Relaxed crystal structures

BaGa2Po4 (I422), relaxed in r2SCAN+rVV10:
{"group": "I422", "cell": {"a": 8.682, "c": 6.882}, "sites": [["Ba", "2a", 0, 0, 0], ["Ga", "4c", 0, 0.5, 0], ["Po", "8j", 0.1739, 0.6739, 0.25]]}

BaAl2Te4 (I422), relaxed in r2SCAN+rVV10:
{"group": "I422", "cell": {"a": 8.564, "c": 6.698}, "sites": [["Ba", "2a", 0, 0, 0], ["Al", "4c", 0, 0.5, 0], ["Te", "8j", 0.1676, 0.6676, 0.25]]}

BaIn2Te4 (I422), relaxed in r2SCAN+rVV10:
{"group": "I422", "cell": {"a": 8.57, "c": 7.121}, "sites": [["Ba", "2a", 0, 0, 0], ["In", "4c", 0, 0.5, 0], ["Te", "8j", 0.18, 0.68, 0.25]]}

BaGa2Se4 (I422), relaxed in r2SCAN+rVV10:
{"group": "I422", "cell": {"a": 7.997, "c": 6.24}, "sites": [["Ba", "2a", 0, 0, 0], ["Ga", "4c", 0, 0.5, 0], ["Se", "8j", 0.1635, 0.6635, 0.25]]}

BaB2Se4 (I4/m), relaxed in r2SCAN+rVV10:
{"group": "I4/m", "cell": {"a": 7.793, "c": 5.367}, "sites": [["Ba", "2a", 0, 0, 0], ["B", "4d", 0, 0.5, 0.25], ["Se", "8h", 0.1694, 0.389, 0]]}

BaIn2Te4 (I-4), relaxed in r2SCAN+rVV10:
{"group": "I-4", "cell": {"a": 7.73, "c": 8.998}, "sites": [["Ba", "2a", 0, 0, 0], ["In", "2b", 0, 0, 0.5], ["In", "2c", 0, 0.5, 0.25], ["Te", "8g", 0.2877, 0.2907, 0.1735]]}

BaIn2Po4 (I-4), relaxed in r2SCAN+rVV10:
{"group": "I-4", "cell": {"a": 7.875, "c": 9.184}, "sites": [["Ba", "2a", 0, 0, 0], ["In", "2b", 0, 0, 0.5], ["In", "2c", 0, 0.5, 0.25], ["Po", "8g", 0.2917, 0.2835, 0.1777]]}

BaIn2Te4 (C222), relaxed in r2SCAN+rVV10:
{"group": "C222", "cell": {"a": 5.869, "b": 15.153, "c": 6.216}, "sites": [["Ba", "2a", 0, 0, 0], ["In", "4k", 0.25, 0.25, 0.2712], ["Te", "4g", 0, 0.3623, 0], ["Te", "4h", 0, 0.1255, 0.5]]}

BaIn2Po4 (I422), relaxed in r2SCAN+rVV10:
{"group": "I422", "cell": {"a": 8.751, "c": 7.244}, "sites": [["Ba", "2a", 0, 0, 0], ["In", "4c", 0, 0.5, 0], ["Po", "8j", 0.1844, 0.6844, 0.25]]}
